Relaxed structures: Fddd RuAl2(001) on P21/c BaO2H2(10-1)

4 cells of RuAl2(001) on 1 of BaO2H2(10-1), with [3-10] along [010]; the film is strained by +0.6% and −4.0% in the plane and +1.0% along its normal. The learned potential PET-MAD placed the film on the substrate, for up to three pairs of terminations. DFT then relaxed up to 6 Å on each side of the interface, with the rest of the substrate held and the rest of the film rigid, and the same atoms of each slab alone.

The interface (88 Al, 24 Ba, 48 H, 48 O and 44 Ru atoms), relaxed in r2SCAN+rVV10:
252
Lattice="7.7902 0 0 0 9.2804 0 0 0 60.48" pbc="T T F"
H 6.156 3.978 7.923
H 6.364 9.104 8.475
O 6.076 4.117 8.871
O 6.843 0.091 9.266
O 2.831 3.863 9.704
O 3.739 8.615 9.755
Ba 4.402 5.906 10.021
H 7.539 1.579 10.054
Ba 4.897 1.984 10.165
H 6.686 7.667 10.163
Ba 0.379 4.591 10.426
H 2.714 3.308 10.497
Ba 1.293 8.773 10.511
H 4.209 8.669 10.601
O 6.898 6.911 10.747
O 7.78 2.005 10.897
H 6.011 8.986 11.427
H 1.74 2.05 11.525
O 2.307 6.301 11.651
O 2.64 2.027 11.897
O 5.157 4.189 11.979
O 5.467 0.007 12.167
H 1.819 6.819 12.311
H 6.047 4.3 12.36
O 0.081 4.43 13.101
O 1.036 8.681 13.061
H 3.613 6.841 13.157
H 5.04 3.057 13.4
Ba 7.371 1.647 13.483
Ba 6.625 7.001 13.52
Ba 2.772 4.281 13.599
Ba 3.501 0.367 13.853
H 1.115 8.183 13.914
H 7.536 4.494 14.011
O 3.931 6.861 14.076
O 4.962 2.617 14.276
H 5.743 4.298 14.92
H 2.146 6.958 14.866
O 1.574 2 15.122
O 1.253 7.118 15.233
O 6.537 9.113 15.361
O 6.216 4.95 15.472
H 2.047 2.652 15.674
H 5.645 9.273 15.727
O 2.829 4.334 16.318
O 3.849 0.052 16.482
H 0.311 2.493 16.539
Ba 4.29 6.56 16.755
H 6.637 8.03 16.752
Ba 5.025 2.643 16.951
Ba 1.13 9.239 16.979
H 2.742 3.852 17.178
Ba 0.395 5.322 17.175
H 4.206 0.108 17.391
O 7.744 2.549 17.448
O 6.724 7.548 17.612
H 1.75 2.609 18.203
H 5.943 9.23 18.257
O 2.321 6.932 18.458
O 2.642 2.769 18.57
O 5.148 4.764 18.697
O 5.469 0.601 18.809
H 1.848 7.583 19.01
H 6.041 4.924 19.064
O 1.067 9.265 19.655
O 0.046 4.984 19.819
H 3.584 7.425 19.875
Ba 7.395 2.211 20.092
H 5.048 3.681 20.089
Ba 2.765 4.89 20.315
Ba 6.66 7.574 20.288
Ba 3.5 0.973 20.512
H 1.153 8.784 20.514
H 7.479 5.04 20.728
O 3.941 7.481 20.785
O 4.962 3.199 20.949
H 2.146 7.541 21.539
H 5.743 4.881 21.593
O 1.574 2.583 21.794
O 1.253 7.701 21.906
O 6.537 0.415 22.033
O 6.216 5.533 22.145
H 2.047 3.234 22.346
H 5.645 0.575 22.4
O 2.842 4.924 23.014
O 3.859 0.644 23.208
H 0.351 3.105 23.267
Ba 4.298 7.147 23.438
H 6.621 8.619 23.452
Ba 5.074 3.229 23.647
Ba 1.1 0.55 23.695
Ba 0.377 5.907 23.837
H 2.757 4.428 23.858
H 4.262 0.666 24.091
O 7.789 3.159 24.174
O 6.71 8.147 24.31
H 1.783 3.205 24.911
O 2.177 7.545 25.019
H 6.049 0.59 25.061
O 2.677 3.321 25.286
O 5.245 5.355 25.335
O 5.658 1.313 25.583
H 6.126 5.506 25.722
H 1.722 8.115 25.666
H 3.525 8.033 26.089
O 1.011 0.498 26.469
O 0.065 5.581 26.576
Ba 7.472 2.834 26.916
H 5.172 4.532 26.853
Ba 2.808 5.575 26.933
O 4.09 8.09 26.884
Ba 6.633 8.018 27.031
Ba 3.554 1.461 27.087
H 1.266 0.025 27.289
H 7.685 5.591 27.541
O 5.012 3.993 27.665
H 2.891 8.046 28.052
O 1.929 3.32 28.453
O 2.015 8.097 28.528
H 2.888 3.489 28.682
Al 5.279 4.524 29.476
Al 1.407 7.023 30.021
Al 1.362 2.351 30.107
Al 5.275 9.26 30.302
Al 7.788 0.05 30.355
Ru 2.655 0.111 30.382
Ru 6.562 2.348 30.428
Ru 2.594 4.726 30.361
Al 7.708 4.71 30.383
Al 4.047 6.764 30.372
Ru 6.563 7.009 30.367
Al 4.001 2.343 30.496
Al 4.046 4.625 32.393
Al 0.11 2.331 32.522
Al 0.118 6.944 32.469
Ru 2.676 6.968 32.53
Al 1.376 0.031 32.57
Al 3.965 0 32.551
Ru 6.558 0.026 32.597
Ru 2.658 2.34 32.578
Al 1.394 4.673 32.576
Ru 6.564 4.669 32.626
Al 5.312 7.021 32.598
Al 5.32 2.359 32.654
Al 3.33 5.809 34.717
Al 7.234 8.129 34.746
Al 5.917 1.127 34.807
Ru 0.725 1.169 34.792
Al 3.324 1.197 34.767
Al 2.012 3.469 34.783
Ru 4.606 3.501 34.796
Al 7.218 3.504 34.761
Ru 0.729 5.823 34.786
Al 5.912 5.784 34.794
Al 2.029 8.095 34.769
Ru 4.614 8.131 34.79
Al 2.023 1.154 36.999
Ru 4.619 1.173 36.995
Al 7.222 1.192 37.003
Ru 0.724 3.493 36.995
Al 3.327 3.512 37.003
Al 5.918 3.474 36.999
Al 2.023 5.795 36.999
Ru 4.619 5.813 36.995
Al 7.222 5.832 37.003
Ru 0.724 8.134 36.995
Al 5.918 8.115 36.999
Al 3.327 8.153 37.003
Ru 2.674 0.013 39.212
Al 5.274 0.032 39.203
Al 3.97 2.314 39.208
Ru 6.569 2.333 39.212
Al 1.379 2.352 39.203
Al 0.075 4.634 39.208
Ru 2.674 4.653 39.212
Al 5.274 4.672 39.203
Al 1.379 6.992 39.203
Al 3.97 6.954 39.208
Ru 6.569 6.973 39.212
Al 0.075 9.274 39.208
Al 1.379 0.032 41.433
Ru 6.567 0.013 41.425
Al 0.076 2.314 41.429
Ru 2.672 2.333 41.425
Al 5.274 2.352 41.433
Al 3.971 4.635 41.429
Al 1.379 4.673 41.433
Ru 6.567 4.653 41.425
Al 0.076 6.955 41.429
Ru 2.672 6.973 41.425
Al 5.274 6.992 41.433
Al 3.971 9.275 41.429
Ru 0.726 1.173 43.643
Al 3.327 1.192 43.634
Al 5.918 1.154 43.639
Al 2.023 3.474 43.639
Ru 4.621 3.493 43.643
Al 7.222 3.512 43.634
Ru 0.726 5.813 43.643
Al 3.327 5.832 43.634
Al 5.918 5.794 43.639
Al 2.023 8.114 43.639
Ru 4.621 8.133 43.643
Al 7.222 8.152 43.634
Al 2.023 1.154 45.86
Ru 4.619 1.173 45.856
Al 7.222 1.192 45.864
Ru 0.724 3.493 45.856
Al 3.327 3.512 45.864
Al 5.918 3.474 45.86
Al 2.023 5.795 45.86
Ru 4.619 5.813 45.856
Al 7.222 5.832 45.864
Ru 0.724 8.134 45.856
Al 5.918 8.115 45.86
Al 3.327 8.153 45.864
Ru 2.671 0.012 48.036
Ru 6.567 2.332 48.036
Ru 2.671 4.652 48.036
Ru 6.567 6.972 48.036
Al 5.269 0.032 48.062
Al 3.972 2.313 48.065
Al 1.373 2.352 48.062
Al 0.077 4.633 48.065
Al 5.269 4.672 48.062
Al 1.373 6.992 48.062
Al 3.972 6.953 48.065
Al 0.077 9.273 48.065
Ru 6.567 0.011 50.211
Ru 2.672 2.331 50.211
Ru 6.567 4.651 50.211
Ru 2.672 6.971 50.211
Al 1.383 0.022 50.298
Al 3.961 0.003 50.296
Al 0.066 2.323 50.296
Al 5.278 2.342 50.298
Al 3.961 4.643 50.296
Al 1.383 4.662 50.298
Al 0.066 6.963 50.296
Al 5.278 6.982 50.298
Ru 0.724 1.169 52.374
Ru 4.619 3.489 52.374
Ru 0.724 5.809 52.374
Ru 4.619 8.13 52.374
Al 5.933 1.142 52.591
Al 3.299 1.199 52.591
Al 2.038 3.462 52.591
Al 7.194 3.519 52.591
Al 3.299 5.839 52.591
Al 5.933 5.782 52.591
Al 2.038 8.102 52.591
Al 7.194 8.159 52.591

The strained slab of Fddd RuAl2(001) alone (88 Al and 44 Ru atoms), relaxed in r2SCAN+rVV10:
132
Lattice="7.7902 0 0 0 9.2804 0 0 0 35.84" pbc="T T F"
Al 0.105 0.111 6.77
Al 5.326 0.106 6.77
Al 1.431 2.426 6.77
Al 4 2.431 6.77
Al 5.326 4.746 6.77
Al 0.105 4.751 6.77
Al 1.431 7.066 6.77
Al 4 7.072 6.77
Ru 2.716 0.109 6.923
Ru 6.611 2.429 6.923
Ru 2.716 4.749 6.923
Ru 6.611 7.069 6.923
Al 1.411 0.132 9.058
Al 4.021 0.086 9.057
Ru 6.611 0.109 9.077
Al 0.126 2.406 9.057
Ru 2.716 2.429 9.077
Al 5.306 2.452 9.058
Al 4.021 4.726 9.057
Ru 6.611 4.749 9.077
Al 1.411 4.772 9.058
Al 0.126 7.046 9.057
Ru 2.716 7.069 9.077
Al 5.306 7.092 9.058
Al 5.959 1.249 11.274
Ru 0.769 1.27 11.287
Al 3.369 1.291 11.272
Al 2.064 3.569 11.274
Ru 4.664 3.59 11.287
Al 7.265 3.611 11.272
Ru 0.769 5.91 11.287
Al 3.369 5.931 11.272
Al 5.959 5.889 11.274
Al 2.064 8.209 11.274
Ru 4.664 8.23 11.287
Al 7.265 8.251 11.272
Al 2.067 1.252 13.496
Ru 4.662 1.27 13.492
Al 7.265 1.289 13.5
Ru 0.767 3.591 13.492
Al 3.37 3.61 13.5
Al 5.962 3.572 13.496
Al 2.067 5.892 13.496
Ru 4.662 5.911 13.492
Al 7.265 5.93 13.5
Ru 0.767 8.231 13.492
Al 3.37 8.25 13.5
Al 5.962 8.212 13.496
Al 0.118 0.091 15.706
Ru 2.717 0.11 15.709
Al 5.317 0.129 15.701
Al 1.422 2.449 15.701
Al 4.013 2.411 15.706
Ru 6.612 2.43 15.709
Al 0.118 4.731 15.706
Ru 2.717 4.75 15.709
Al 5.317 4.769 15.701
Al 1.422 7.09 15.701
Al 4.013 7.051 15.706
Ru 6.612 7.07 15.709
Al 1.422 0.129 17.93
Al 4.014 0.091 17.927
Ru 6.61 0.11 17.923
Al 0.119 2.412 17.927
Ru 2.715 2.43 17.923
Al 5.317 2.45 17.93
Al 4.014 4.732 17.927
Al 1.422 4.77 17.93
Ru 6.61 4.75 17.923
Al 0.119 7.052 17.927
Ru 2.715 7.071 17.923
Al 5.317 7.09 17.93
Ru 0.769 1.27 20.14
Al 3.37 1.289 20.131
Al 5.961 1.251 20.136
Al 2.066 3.571 20.136
Ru 4.665 3.59 20.14
Al 7.265 3.61 20.131
Ru 0.769 5.91 20.14
Al 3.37 5.929 20.131
Al 5.961 5.891 20.136
Al 2.066 8.211 20.136
Ru 4.665 8.23 20.14
Al 7.265 8.25 20.131
Al 2.067 1.252 22.357
Ru 4.662 1.27 22.353
Al 7.265 1.289 22.361
Ru 0.767 3.591 22.353
Al 3.37 3.61 22.361
Al 5.962 3.572 22.357
Al 2.067 5.892 22.357
Ru 4.662 5.911 22.353
Al 7.265 5.93 22.361
Ru 0.767 8.231 22.353
Al 3.37 8.25 22.361
Al 5.962 8.212 22.357
Ru 2.715 0.109 24.534
Ru 6.61 2.429 24.534
Ru 2.715 4.749 24.534
Ru 6.61 7.069 24.534
Al 0.12 0.09 24.563
Al 5.312 0.129 24.559
Al 1.417 2.449 24.559
Al 4.015 2.41 24.563
Al 0.12 4.73 24.563
Al 5.312 4.769 24.559
Al 4.015 7.05 24.563
Al 1.417 7.089 24.559
Ru 6.611 0.108 26.708
Ru 2.716 2.428 26.708
Ru 6.611 4.748 26.708
Ru 2.716 7.069 26.708
Al 1.426 0.119 26.796
Al 4.004 0.1 26.793
Al 0.109 2.42 26.793
Al 5.321 2.439 26.796
Al 4.004 4.74 26.793
Al 1.426 4.759 26.796
Al 0.109 7.06 26.793
Al 5.321 7.079 26.796
Ru 0.767 1.266 28.871
Ru 4.662 3.586 28.871
Ru 0.767 5.907 28.871
Ru 4.662 8.227 28.871
Al 5.976 1.239 29.088
Al 3.342 1.296 29.088
Al 2.081 3.559 29.088
Al 7.237 3.616 29.088
Al 3.342 5.936 29.088
Al 5.976 5.88 29.088
Al 2.081 8.2 29.088
Al 7.237 8.256 29.088
